Relaxed structures: Bi2TeO6

In Bi2TeO6, a fraction x of the Te atoms was replaced by S. Every composition used one cell of 18 atoms with 2 of these sites, and the atoms and the lattice relaxed.

Bi2TeO6 (Ccce), relaxed in rMS-RPBEl (VASP):
{"group": "Ccce", "origin": 2, "cell": {"a": 5.722, "b": 16.324, "c": 5.743}, "sites": [["Bi", "8f", 0, 0.0754, 0.25], ["O", "8h", 0.25, 0, 0.0101], ["O", "16i", 0.1745, 0.1753, 0.9228], ["Te", "4b", 0, 0.25, 0.75]]}

Bi2TeO6 (Ccce), relaxed in r2SCAN+D3(BJ)-ATM (our DFT code):
{"group": "Ccce", "origin": 2, "cell": {"a": 5.638, "b": 16.151, "c": 5.654}, "sites": [["Bi", "8f", 0, 0.0757, 0.25], ["O", "8h", 0.25, 0, 0.0094], ["O", "16i", 0.1748, 0.1758, 0.9234], ["Te", "4b", 0, 0.25, 0.75]]}

Bi4TeSO12 (C222), relaxed in PBEsol (our DFT code):
{"group": "C222", "cell": {"a": 5.666, "b": 15.513, "c": 5.693}, "sites": [["Bi", "4g", 0, 0.3288, 0], ["Bi", "4h", 0, 0.1719, 0.5], ["O", "4k", 0.25, 0.25, 0.2364], ["O", "4k", 0.25, 0.25, 0.7431], ["O", "8l", 0.1491, 0.0586, 0.8516], ["O", "8l", 0.1682, 0.4185, 0.3359], ["S", "2a", 0, 0, 0], ["Te", "2c", 0, 0.5, 0.5]]}

Bi4TeSO12 (C222), relaxed in rMS-RPBEl (VASP):
{"group": "C222", "cell": {"a": 5.753, "b": 15.673, "c": 5.789}, "sites": [["Bi", "4g", 0, 0.3281, 0], ["Bi", "4h", 0, 0.1725, 0.5], ["O", "4k", 0.25, 0.25, 0.2346], ["O", "4k", 0.25, 0.25, 0.7415], ["O", "8l", 0.1469, 0.0579, 0.8542], ["O", "8l", 0.1667, 0.4186, 0.3377], ["S", "2a", 0, 0, 0], ["Te", "2c", 0, 0.5, 0.5]]}

Bi4TeSO12 (C222), relaxed in r2SCAN+D3(BJ)-ATM (our DFT code):
{"group": "C222", "cell": {"a": 5.672, "b": 15.5, "c": 5.699}, "sites": [["Bi", "4g", 0, 0.3284, 0], ["Bi", "4h", 0, 0.1721, 0.5], ["O", "4k", 0.25, 0.25, 0.2352], ["O", "4k", 0.25, 0.25, 0.7417], ["O", "8l", 0.1479, 0.0584, 0.8529], ["O", "8l", 0.1674, 0.4194, 0.337], ["S", "2a", 0, 0, 0], ["Te", "2c", 0, 0.5, 0.5]]}

Bi2SO6 (Ccce), relaxed in rMS-RPBEl (VASP):
{"group": "Ccce", "origin": 2, "cell": {"a": 5.814, "b": 14.591, "c": 5.836}, "sites": [["Bi", "8f", 0, 0.0821, 0.25], ["O", "8h", 0.25, 0, 0.0124], ["O", "16i", 0.1429, 0.1872, 0.8925], ["S", "4b", 0, 0.25, 0.75]]}

Bi2SO6 (Ccce), relaxed in r2SCAN+D3(BJ)-ATM (our DFT code):
{"group": "Ccce", "origin": 2, "cell": {"a": 5.736, "b": 14.395, "c": 5.757}, "sites": [["Bi", "8f", 0, 0.0826, 0.25], ["O", "8h", 0.25, 0, 0.0128], ["O", "16i", 0.1439, 0.1867, 0.8935], ["S", "4b", 0, 0.25, 0.75]]}
